Relaxed structures: Au(001) on WO3(−101) (monoclinic tungsten trioxide structure)

The metal film is strained to fit the substrate, and the learned potential PET-MAD placed it. DFT then relaxed the substrate's upper half and the film's two nearest planes, with the rest of the film rigid.

The strained film alone (52 Au atoms), relaxed in r2SCAN+rVV10:
52
Lattice="-7.6194 7.4324 0 -7.6194 -7.4324 0 0 0 35.2664" pbc="T T F"
Au -2.987 0.441 23.549
Au -3.509 3.319 23.546
Au -7.688 -6.411 23.569
Au -8.248 -3.549 23.565
Au -5.3 -2.976 23.562
Au -11.713 -1.25 23.55
Au -8.805 -0.692 23.56
Au -5.867 -0.122 23.57
Au -12.316 1.598 23.558
Au -9.412 2.165 23.558
Au -6.424 2.742 23.567
Au -10.017 5.012 23.554
Au -7.052 5.6 23.556
Au -9.405 -5.279 25.514
Au -6.484 -4.699 25.495
Au -9.982 -2.411 25.508
Au -7.057 -1.838 25.512
Au -4.129 -1.26 25.511
Au -1.198 -0.71 25.503
Au -13.507 -0.118 25.498
Au -10.564 0.449 25.514
Au -7.626 1.026 25.495
Au -4.707 1.609 25.515
Au -11.165 3.311 25.516
Au -8.223 3.88 25.497
Au -5.293 4.471 25.503
Au -7.643 -6.41 27.493
Au -8.229 -3.551 27.493
Au -5.298 -2.98 27.493
Au -11.745 -1.264 27.493
Au -8.815 -0.693 27.493
Au -5.885 -0.121 27.493
Au -2.954 0.451 27.493
Au -12.332 1.594 27.493
Au -9.401 2.166 27.493
Au -6.471 2.738 27.493
Au -3.54 3.309 27.493
Au -9.987 5.024 27.493
Au -7.057 5.596 27.493
Au -9.401 -5.266 29.543
Au -6.471 -4.695 29.543
Au -9.987 -2.408 29.543
Au -7.057 -1.836 29.543
Au -4.126 -1.264 29.543
Au -1.196 -0.693 29.543
Au -13.504 -0.121 29.543
Au -10.573 0.451 29.543
Au -7.643 1.023 29.543
Au -4.712 1.594 29.543
Au -11.159 3.309 29.543
Au -8.229 3.881 29.543
Au -5.298 4.453 29.543

The substrate's slab alone (96 O and 32 W atoms), relaxed in r2SCAN+rVV10:
128
Lattice="-7.6194 7.4324 0 -7.6194 -7.4324 0 0 0 35.2664" pbc="T T F"
O -10.736 -3.789 5.501
O -11.168 0.102 5.5
O -3.549 0.102 5.5
O -10.736 3.643 5.501
W -10.818 -3.649 7.18
W -11.04 0.087 7.182
W -3.421 0.087 7.182
W -10.818 3.783 7.18
O -10.7 -1.817 7.352
O -3.081 -1.817 7.352
O -11.15 1.896 7.521
O -3.531 1.896 7.521
O -9.154 -3.916 8.002
O -4.948 -3.485 8.006
O -12.684 -0.242 8.013
O -5.064 -0.242 8.013
O -9.255 0.184 7.977
O -1.636 0.184 7.977
O -9.154 3.516 8.002
O -4.948 3.947 8.006
O -7.039 -3.47 9.605
O -14.818 -0.379 9.626
O -7.199 -0.379 9.626
O -13.097 1.789 9.605
O -5.478 1.789 9.605
O -7.039 3.962 9.605
O -9.336 -1.934 9.701
O -9.336 5.498 9.701
W -5.035 -3.921 9.832
W -9.236 -0.148 9.821
W -1.616 -0.148 9.821
W -5.035 3.512 9.832
W -8.735 -3.847 9.886
W -13.09 -0.205 9.907
W -5.47 -0.205 9.907
W -8.735 3.585 9.886
O -10.971 0.192 10.033
O -3.351 0.192 10.033
O -8.686 -5.637 10.076
O -10.899 -4.053 10.058
O -8.686 1.796 10.076
O -10.899 3.38 10.058
O -12.616 -1.916 10.191
O -4.997 -1.916 10.191
O -5.533 -3.999 11.713
O -8.776 -3.454 11.703
O -8.792 -0.272 11.707
O -1.172 -0.272 11.707
O -13.131 0.277 11.705
O -5.512 0.277 11.705
O -5.533 3.433 11.713
O -8.776 3.978 11.703
O -10.969 -3.924 13.229
O -12.62 -1.792 13.18
O -5.001 -1.792 13.18
O -10.873 0.377 13.228
O -3.254 0.377 13.228
O -10.969 3.509 13.229
O -8.666 -5.502 13.272
O -8.666 1.931 13.272
W -5.446 -3.503 13.497
W -8.751 0.16 13.502
W -1.131 0.16 13.502
W -5.446 3.93 13.497
W -9.283 -3.557 13.569
W -12.588 0.214 13.574
W -4.968 0.214 13.574
W -9.283 3.876 13.569
O -7.166 -3.334 13.807
O -9.372 -1.783 13.765
O -14.676 -0.211 13.807
O -7.056 -0.211 13.807
O -7.166 4.099 13.807
O -9.372 5.649 13.765
O -13.043 1.924 13.858
O -5.424 1.924 13.858
O -9.231 -3.975 15.368
O -4.917 -3.452 15.368
O -12.507 -0.273 15.361
O -4.887 -0.273 15.361
O -9.24 0.246 15.372
O -1.62 0.246 15.372
O -9.231 3.458 15.368
O -4.917 3.981 15.368
O -13.049 1.796 16.89
O -5.43 1.796 16.89
O -9.356 -1.925 17.011
O -14.75 -0.352 17.025
O -7.13 -0.352 17.025
O -9.356 5.507 17.011
O -7.063 -3.52 17.051
O -7.063 3.912 17.051
W -4.946 -3.931 17.169
W -12.994 -0.214 17.242
W -5.374 -0.214 17.242
W -9.295 -0.137 17.193
W -1.676 -0.137 17.193
W -4.946 3.501 17.169
W -8.798 -3.87 17.253
W -8.798 3.563 17.253
O -8.69 -5.654 17.365
O -10.836 -4.111 17.441
O -8.69 1.778 17.365
O -10.836 3.321 17.441
O -12.542 -1.931 17.462
O -4.923 -1.931 17.462
O -10.99 0.251 17.462
O -3.371 0.251 17.462
O -5.348 -3.955 19.061
O -8.783 -3.54 19.1
O -8.876 -0.197 19.074
O -1.257 -0.197 19.074
O -13.075 0.223 19.069
O -5.456 0.223 19.069
O -5.348 3.477 19.061
O -8.783 3.893 19.1
O -6.886 -1.822 19.554
O -6.886 5.61 19.554
O -7.324 -5.536 19.709
O -7.324 1.896 19.709
W -6.997 -3.632 19.889
W -14.825 0.065 19.892
W -7.206 0.065 19.892
W -6.997 3.8 19.889
O -6.876 -3.622 21.57
O -14.902 -0.064 21.571
O -7.283 -0.064 21.571
O -6.876 3.81 21.57

The strained film alone (52 Au atoms), relaxed in r2SCAN+rVV10:
52
Lattice="-7.6194 7.4324 0 -7.6194 -7.4324 0 0 0 35.2664" pbc="T T F"
Au -7.619 -6.437 23.742
Au -8.205 -3.579 23.742
Au -5.274 -3.007 23.741
Au -11.721 -1.292 23.741
Au -8.791 -0.72 23.742
Au -5.86 -0.148 23.742
Au -2.93 0.423 23.742
Au -12.307 1.567 23.741
Au -9.377 2.139 23.742
Au -6.446 2.71 23.742
Au -3.516 3.282 23.742
Au -9.963 4.997 23.742
Au -7.032 5.569 23.742
Au -9.374 -5.292 25.698
Au -6.444 -4.72 25.698
Au -9.96 -2.433 25.698
Au -7.03 -1.862 25.698
Au -4.099 -1.29 25.698
Au -1.169 -0.718 25.698
Au -13.477 -0.146 25.698
Au -10.547 0.425 25.698
Au -7.616 0.997 25.698
Au -4.686 1.569 25.698
Au -11.133 3.284 25.698
Au -8.202 3.856 25.698
Au -5.272 4.427 25.698
Au -7.61 -6.43 27.682
Au -8.196 -3.572 27.682
Au -5.265 -3 27.682
Au -11.713 -1.285 27.682
Au -8.782 -0.713 27.682
Au -5.852 -0.142 27.682
Au -2.921 0.43 27.682
Au -12.299 1.574 27.682
Au -9.368 2.145 27.682
Au -6.438 2.717 27.682
Au -3.507 3.289 27.682
Au -9.954 5.004 27.682
Au -7.024 5.576 27.682
Au -9.368 -5.287 29.733
Au -6.438 -4.715 29.733
Au -9.954 -2.428 29.733
Au -7.024 -1.857 29.733
Au -4.093 -1.285 29.733
Au -1.163 -0.713 29.733
Au -13.471 -0.141 29.733
Au -10.54 0.43 29.733
Au -7.61 1.002 29.733
Au -4.679 1.574 29.733
Au -11.127 3.289 29.733
Au -8.196 3.861 29.733
Au -5.266 4.432 29.733
